Relaxed structures from a DFT study of Ni(PF3)4 adsorbed on Ni/Si-terminated NiSi(010) (axes b < a < c)

They can include metastable forms and reference structures, such as a clean host or a free molecule. Learned potentials proposed many of the starting structures, and made any amorphous part.

A slab (F12Ni61P4Si60), relaxed in rev-vdW-DF2 with the first 48 atoms held:
137
Lattice="15.2252 0 0 -4.7476 11.3801 0 0 0 27.5" pbc="T T F"
Ni 6.304 1.151 6
Ni 13.917 1.151 6
Ni 0.941 2.584 6
Ni 8.554 2.584 6
Si 3.21 2.788 6
Si 10.822 2.788 6
Si -1.292 3.429 6
Si 6.32 3.429 6
Ni 2.184 4.944 6
Ni 9.797 4.944 6
Ni 4.434 6.378 6
Ni 12.046 6.378 6
Si -0.91 6.582 6
Si 6.702 6.582 6
Si 2.2 7.222 6
Si 9.813 7.222 6
Ni -1.936 8.738 6
Ni 5.677 8.738 6
Ni 0.314 10.171 6
Ni 7.926 10.171 6
Si 2.582 10.375 6
Si 10.195 10.375 6
Si -1.92 11.015 6
Si 5.693 11.015 6
Si 4.785 0.365 7.682
Si 12.397 0.365 7.682
Si 0.283 1.005 7.682
Si 7.895 1.005 7.682
Ni 2.552 1.209 7.682
Ni 10.164 1.209 7.682
Ni 4.801 2.643 7.682
Ni 12.414 2.643 7.682
Si 0.665 4.158 7.682
Si 8.277 4.158 7.682
Si 3.775 4.798 7.682
Si 11.388 4.798 7.682
Ni -1.569 5.003 7.682
Ni 6.044 5.003 7.682
Ni 0.681 6.436 7.682
Ni 8.294 6.436 7.682
Si 4.157 7.952 7.682
Si 11.77 7.952 7.682
Si -0.345 8.592 7.682
Si 7.268 8.592 7.682
Ni 1.924 8.796 7.682
Ni 9.537 8.796 7.682
Ni -3.439 10.229 7.682
Ni 4.174 10.229 7.682
Si 3.1 2.89 9.224
Si 6.432 3.328 9.225
Si 6.596 6.684 9.227
Si 9.922 7.124 9.228
Si 10.088 10.474 9.228
Si -1.812 10.913 9.226
Ni 6.354 1.067 9.369
Ni 13.842 1.192 9.381
Ni 8.604 2.514 9.386
Ni 0.854 2.626 9.367
Si 10.877 2.711 9.433
Si -1.375 3.475 9.433
Ni 9.846 4.862 9.37
Ni 2.108 4.987 9.386
Ni 12.095 6.308 9.384
Ni 4.347 6.422 9.372
Si -0.857 6.502 9.432
Si 2.118 7.269 9.433
Ni -1.887 8.653 9.371
Ni 5.602 8.781 9.386
Ni 0.363 10.101 9.385
Ni 7.84 10.214 9.372
Si 2.638 10.296 9.434
Si 5.611 11.063 9.433
Ni 2.562 1.196 10.689
Ni 4.788 2.656 10.689
Ni 6.058 4.989 10.689
Ni 8.282 6.451 10.699
Ni 9.552 8.784 10.7
Ni -3.453 10.243 10.701
Si 4.718 0.401 10.937
Si 0.319 0.945 10.943
Si 8.211 4.196 10.939
Si 3.816 4.732 10.939
Si 11.705 7.986 10.942
Si 7.308 8.528 10.944
Si 12.467 0.342 11.183
Si 7.861 1.067 11.184
Si 0.724 4.124 11.183
Si 11.354 4.859 11.183
Si 4.226 7.928 11.186
Si -0.379 8.649 11.184
Ni 10.172 1.144 11.252
Ni 12.349 2.646 11.25
Ni -1.561 4.934 11.254
Ni 0.613 6.433 11.25
Ni 1.931 8.729 11.254
Ni 4.107 10.233 11.255
Ni 14.117 0.876 12.632
Ni 5.984 1.398 12.557
Ni 1.209 2.289 12.561
Si 3.536 2.619 12.642
Ni 8.263 2.763 12.62
Si 6.132 3.741 12.643
Ni 2.383 4.659 12.623
Ni 9.481 5.185 12.561
Ni 4.703 6.082 12.553
Ni 11.761 6.549 12.624
Si 2.484 6.892 12.646
Si 9.634 7.528 12.648
Ni 5.88 8.457 12.631
Ni -2.249 8.975 12.561
Ni 8.192 9.882 12.558
Ni 0.025 10.346 12.617
Si -2.108 11.321 12.635
Si 10.487 3.042 12.667
Si -1.011 3.114 12.681
Si 7.029 6.414 12.651
Si -1.243 6.831 12.675
Si 10.517 10.214 12.652
Si 2.243 10.634 12.669
Si 5.979 10.694 12.656
F 9.203 0.631 15.405
F 3.676 8.871 15.456
F 1.362 8.297 15.609
F 7.644 2.37 15.902
F 4.542 1.49 15.97
F -0.861 10.571 15.956
P 2.459 9.071 16.445
P 8.159 1.016 16.53
P 4.818 0.164 16.778
Ni 2.04 10.97 17.223
F 2.815 7.908 17.454
F 9.183 1.634 17.563
F 3.833 0.437 17.983
P 2.225 10.863 19.313
F 3.613 10.461 19.943
F 1.313 9.857 20.114
F 6.698 0.774 20.176

A slab (F12Ni61P4Si60), relaxed in rev-vdW-DF2 with the first 48 atoms held:
137
Lattice="15.2252 0 0 -4.7476 11.3801 0 0 0 27.5" pbc="T T F"
Ni 6.304 1.151 6
Ni 13.917 1.151 6
Ni 0.941 2.584 6
Ni 8.554 2.584 6
Si 3.21 2.788 6
Si 10.822 2.788 6
Si -1.292 3.429 6
Si 6.32 3.429 6
Ni 2.184 4.944 6
Ni 9.797 4.944 6
Ni 4.434 6.378 6
Ni 12.046 6.378 6
Si -0.91 6.582 6
Si 6.702 6.582 6
Si 2.2 7.222 6
Si 9.813 7.222 6
Ni -1.936 8.738 6
Ni 5.677 8.738 6
Ni 0.314 10.171 6
Ni 7.926 10.171 6
Si 2.582 10.375 6
Si 10.195 10.375 6
Si -1.92 11.015 6
Si 5.693 11.015 6
Si 4.785 0.365 7.682
Si 12.397 0.365 7.682
Si 0.283 1.005 7.682
Si 7.895 1.005 7.682
Ni 2.552 1.209 7.682
Ni 10.164 1.209 7.682
Ni 4.801 2.643 7.682
Ni 12.414 2.643 7.682
Si 0.665 4.158 7.682
Si 8.277 4.158 7.682
Si 3.775 4.798 7.682
Si 11.388 4.798 7.682
Ni -1.569 5.003 7.682
Ni 6.044 5.003 7.682
Ni 0.681 6.436 7.682
Ni 8.294 6.436 7.682
Si 4.157 7.952 7.682
Si 11.77 7.952 7.682
Si -0.345 8.592 7.682
Si 7.268 8.592 7.682
Ni 1.924 8.796 7.682
Ni 9.537 8.796 7.682
Ni -3.439 10.229 7.682
Ni 4.174 10.229 7.682
Si 3.1 2.89 9.224
Si 6.431 3.329 9.225
Si 6.597 6.683 9.229
Si 9.92 7.125 9.23
Si 10.088 10.473 9.229
Si -1.812 10.913 9.227
Ni 6.354 1.068 9.368
Ni 13.842 1.192 9.382
Ni 8.603 2.515 9.386
Ni 0.854 2.626 9.367
Si 10.877 2.711 9.433
Si -1.374 3.474 9.432
Ni 9.846 4.863 9.37
Ni 2.108 4.987 9.387
Ni 12.094 6.309 9.384
Ni 4.348 6.423 9.373
Si -0.857 6.502 9.432
Si 2.119 7.269 9.432
Ni -1.888 8.653 9.37
Ni 5.603 8.78 9.384
Ni 0.362 10.101 9.385
Ni 7.84 10.213 9.371
Si 2.637 10.297 9.434
Si 5.611 11.062 9.433
Ni 2.562 1.196 10.689
Ni 4.788 2.656 10.689
Ni 6.058 4.99 10.692
Ni 8.281 6.452 10.703
Ni 9.551 8.784 10.704
Ni -3.453 10.243 10.703
Si 4.717 0.401 10.936
Si 0.319 0.945 10.943
Si 8.211 4.196 10.94
Si 3.816 4.732 10.939
Si 11.705 7.985 10.943
Si 7.306 8.531 10.945
Si 12.462 0.339 11.182
Si 7.859 1.065 11.183
Ni 12.35 2.645 11.249
Si 0.724 4.124 11.182
Si 11.355 4.859 11.181
Ni 0.613 6.433 11.249
Si 4.227 7.93 11.185
Si -0.38 8.647 11.183
Ni 10.171 1.144 11.252
Ni -1.561 4.934 11.253
Ni 1.93 8.729 11.253
Ni 4.107 10.234 11.255
Ni 14.114 0.878 12.629
Ni 5.982 1.397 12.557
Ni 1.21 2.289 12.561
Si 3.537 2.618 12.644
Ni 8.265 2.76 12.618
Si 6.134 3.739 12.643
Ni 2.383 4.658 12.623
Ni 9.484 5.182 12.562
Ni 4.701 6.084 12.553
Ni 11.763 6.547 12.623
Si 2.483 6.892 12.643
Si 9.636 7.525 12.649
Ni 5.877 8.462 12.633
Ni -2.248 8.973 12.56
Ni 8.187 9.885 12.561
Ni 0.024 10.345 12.615
Si -2.11 11.319 12.633
Si 10.489 3.041 12.667
Si -1.011 3.114 12.68
Si 7.025 6.419 12.652
Si -1.242 6.83 12.676
Si 10.513 10.215 12.651
Si 2.241 10.632 12.668
Si 5.974 10.701 12.667
F 8.912 0.856 15.38
F 3.821 9.003 15.473
F 1.609 8.125 15.681
F -0.845 10.138 15.892
F 4.235 1.123 15.992
F 7.21 2.405 16.019
P 2.607 9.051 16.486
P 7.886 1.087 16.563
P -0.075 11.202 16.768
Ni 1.944 10.886 17.247
F 3.136 7.961 17.5
F 8.889 1.762 17.58
F -1.116 11.298 17.953
P 2.102 10.816 19.341
F 3.524 10.651 20.003
F 1.352 9.674 20.129
F 6.345 0.665 20.19

A slab (F12Ni61P4Si60), relaxed in rev-vdW-DF2 with the first 48 atoms held:
137
Lattice="15.2252 0 0 -4.7476 11.3801 0 0 0 27.5" pbc="T T F"
Ni 6.304 1.151 6
Ni 13.917 1.151 6
Ni 0.941 2.584 6
Ni 8.554 2.584 6
Si 3.21 2.788 6
Si 10.822 2.788 6
Si -1.292 3.429 6
Si 6.32 3.429 6
Ni 2.184 4.944 6
Ni 9.797 4.944 6
Ni 4.434 6.378 6
Ni 12.046 6.378 6
Si -0.91 6.582 6
Si 6.702 6.582 6
Si 2.2 7.222 6
Si 9.813 7.222 6
Ni -1.936 8.738 6
Ni 5.677 8.738 6
Ni 0.314 10.171 6
Ni 7.926 10.171 6
Si 2.582 10.375 6
Si 10.195 10.375 6
Si -1.92 11.015 6
Si 5.693 11.015 6
Si 4.785 0.365 7.682
Si 12.397 0.365 7.682
Si 0.283 1.005 7.682
Si 7.895 1.005 7.682
Ni 2.552 1.209 7.682
Ni 10.164 1.209 7.682
Ni 4.801 2.643 7.682
Ni 12.414 2.643 7.682
Si 0.665 4.158 7.682
Si 8.277 4.158 7.682
Si 3.775 4.798 7.682
Si 11.388 4.798 7.682
Ni -1.569 5.003 7.682
Ni 6.044 5.003 7.682
Ni 0.681 6.436 7.682
Ni 8.294 6.436 7.682
Si 4.157 7.952 7.682
Si 11.77 7.952 7.682
Si -0.345 8.592 7.682
Si 7.268 8.592 7.682
Ni 1.924 8.796 7.682
Ni 9.537 8.796 7.682
Ni -3.439 10.229 7.682
Ni 4.174 10.229 7.682
Si 3.105 2.889 9.228
Si 6.428 3.331 9.229
Si 6.595 6.681 9.227
Si 9.921 7.122 9.228
Si 10.086 10.475 9.227
Si -1.809 10.915 9.226
Ni 6.353 1.069 9.367
Ni 13.842 1.193 9.384
Ni 8.602 2.515 9.387
Ni 0.858 2.627 9.368
Si 10.877 2.71 9.432
Si -1.373 3.475 9.434
Ni 9.847 4.861 9.373
Ni 2.11 4.986 9.385
Ni 12.095 6.309 9.385
Ni 4.348 6.419 9.368
Si -0.856 6.503 9.432
Si 2.119 7.268 9.433
Ni -1.886 8.654 9.372
Ni 5.601 8.778 9.384
Ni 0.364 10.102 9.381
Ni 7.839 10.213 9.37
Si 2.637 10.297 9.431
Si 5.611 11.061 9.432
Ni 2.568 1.196 10.694
Ni 4.789 2.657 10.701
Ni 6.056 4.991 10.7
Ni 8.279 6.452 10.7
Ni 9.548 8.783 10.697
Ni -3.451 10.243 10.694
Si 4.722 0.399 10.941
Si 0.325 0.944 10.937
Si 8.207 4.195 10.941
Si 3.813 4.739 10.945
Si 11.699 7.988 10.941
Si 7.304 8.531 10.943
Si 12.457 0.335 11.184
Si 7.858 1.06 11.181
Si 0.726 4.129 11.184
Si 11.36 4.864 11.184
Ni 0.617 6.438 11.249
Si 4.218 7.92 11.183
Si -0.373 8.662 11.18
Ni 4.106 10.228 11.25
Ni 10.169 1.14 11.252
Ni 12.349 2.642 11.251
Ni -1.558 4.936 11.254
Ni 1.933 8.729 11.252
Ni 14.116 0.876 12.616
Ni 5.992 1.389 12.563
Ni 1.207 2.291 12.555
Si 3.532 2.628 12.647
Ni 8.263 2.754 12.619
Si 10.48 3.043 12.648
Si 6.135 3.733 12.648
Ni 2.379 4.67 12.627
Ni 9.485 5.185 12.554
Ni 4.696 6.087 12.563
Si 7.021 6.422 12.648
Ni 11.754 6.557 12.627
Si -1.251 6.844 12.644
Si 9.622 7.531 12.649
Ni 5.87 8.462 12.626
Ni -2.25 8.983 12.556
Ni 8.19 9.878 12.559
Si 10.518 10.214 12.643
Ni 0.028 10.348 12.628
Si -2.1 11.326 12.644
Si -1.011 3.11 12.676
Si 2.478 6.908 12.678
Si 2.25 10.625 12.676
Si 5.968 10.697 12.671
F 12.437 4.67 15.441
F 11.697 1.509 15.464
F -0.487 5.299 15.596
F 8.589 11.21 15.903
F 1.179 0.783 15.953
F 1.801 3.091 15.985
P -1.568 4.505 16.434
P 12.785 1.155 16.557
P 0.878 2.09 16.782
Ni 14.121 2.624 17.227
F -1.953 5.668 17.433
F 11.814 0.488 17.61
F 1.858 1.809 17.99
P 13.942 2.749 19.317
F 12.551 3.146 19.946
F -0.378 3.771 20.106
F 14.229 1.469 20.192

A slab (F12Ni61P4Si60), relaxed in rev-vdW-DF2 with the first 48 atoms held:
137
Lattice="15.2252 0 0 -4.7476 11.3801 0 0 0 27.5" pbc="T T F"
Ni 6.304 1.151 6
Ni 13.917 1.151 6
Ni 0.941 2.584 6
Ni 8.554 2.584 6
Si 3.21 2.788 6
Si 10.822 2.788 6
Si -1.292 3.429 6
Si 6.32 3.429 6
Ni 2.184 4.944 6
Ni 9.797 4.944 6
Ni 4.434 6.378 6
Ni 12.046 6.378 6
Si -0.91 6.582 6
Si 6.702 6.582 6
Si 2.2 7.222 6
Si 9.813 7.222 6
Ni -1.936 8.738 6
Ni 5.677 8.738 6
Ni 0.314 10.171 6
Ni 7.926 10.171 6
Si 2.582 10.375 6
Si 10.195 10.375 6
Si -1.92 11.015 6
Si 5.693 11.015 6
Si 4.785 0.365 7.682
Si 12.397 0.365 7.682
Si 0.283 1.005 7.682
Si 7.895 1.005 7.682
Ni 2.552 1.209 7.682
Ni 10.164 1.209 7.682
Ni 4.801 2.643 7.682
Ni 12.414 2.643 7.682
Si 0.665 4.158 7.682
Si 8.277 4.158 7.682
Si 3.775 4.798 7.682
Si 11.388 4.798 7.682
Ni -1.569 5.003 7.682
Ni 6.044 5.003 7.682
Ni 0.681 6.436 7.682
Ni 8.294 6.436 7.682
Si 4.157 7.952 7.682
Si 11.77 7.952 7.682
Si -0.345 8.592 7.682
Si 7.268 8.592 7.682
Ni 1.924 8.796 7.682
Ni 9.537 8.796 7.682
Ni -3.439 10.229 7.682
Ni 4.174 10.229 7.682
Si 10.715 2.888 9.227
Si -1.184 3.326 9.226
Si -1.021 6.684 9.223
Si 2.312 7.121 9.224
Si 2.476 10.477 9.227
Si 5.802 10.916 9.228
Ni 13.966 1.066 9.371
Ni 6.229 1.194 9.386
Ni 0.99 2.514 9.386
Ni 8.467 2.627 9.372
Si 3.265 2.709 9.433
Si 6.238 3.476 9.433
Ni 2.234 4.86 9.37
Ni 9.722 4.986 9.382
Ni 4.484 6.308 9.385
Ni 11.958 6.42 9.367
Si 6.758 6.504 9.433
Si 9.73 7.269 9.433
Ni 5.726 8.655 9.37
Ni -2.013 8.78 9.386
Ni 7.975 10.101 9.385
Ni 0.227 10.216 9.371
Si 10.249 10.295 9.433
Si -2.002 11.063 9.433
Ni 10.179 1.197 10.698
Ni 12.399 2.657 10.699
Ni -1.558 4.99 10.687
Ni 0.667 6.45 10.687
Ni 1.938 8.782 10.688
Ni 4.162 10.244 10.697
Si 12.332 0.399 10.942
Si 7.936 0.941 10.943
Si 0.596 4.195 10.936
Si 11.424 4.738 10.942
Si 4.09 7.988 10.939
Si -0.304 8.527 10.938
Si 4.852 0.34 11.187
Si 0.248 1.062 11.185
Si 8.348 4.135 11.184
Si 3.742 4.864 11.185
Si 11.829 7.917 11.184
Si 7.233 8.652 11.184
Ni 2.558 1.142 11.254
Ni 4.735 2.646 11.254
Ni 6.053 4.937 11.253
Ni 8.229 6.439 11.252
Ni 9.544 8.727 11.255
Ni -3.507 10.226 11.251
Ni 6.507 0.869 12.631
Ni 13.602 1.39 12.561
Ni 8.821 2.294 12.558
Ni 0.649 2.761 12.618
Si -1.483 3.736 12.635
Ni 9.998 4.668 12.633
Ni 1.863 5.192 12.556
Ni 12.316 6.081 12.562
Si -0.584 6.412 12.64
Ni 4.141 6.558 12.623
Si 2.01 7.537 12.643
Ni -1.737 8.453 12.623
Ni 5.36 8.979 12.562
Ni 0.584 9.873 12.555
Ni 7.639 10.343 12.624
Si 5.512 11.323 12.647
Si 11.147 2.626 12.652
Si 2.868 3.049 12.661
Si 6.607 3.105 12.656
Si 6.365 6.836 12.669
Si 10.095 6.906 12.681
Si 2.91 10.207 12.65
Si 9.86 10.625 12.674
Si -1.636 10.686 12.651
F 5.02 4.302 15.408
F 4.021 1.225 15.491
F 1.661 0.861 15.568
F 3.595 6.154 15.893
F -0.414 3.285 16.014
F 0.436 5.518 15.981
P 2.795 1.528 16.444
P 4.006 4.769 16.529
P 0.611 4.185 16.805
Ni 2.533 3.453 17.229
F 3.013 0.332 17.453
F 5.073 5.315 17.56
F -0.325 4.56 18.022
P 2.727 3.324 19.317
F 4.078 2.795 19.933
F 1.734 2.405 20.126
F 2.581 4.633 20.184
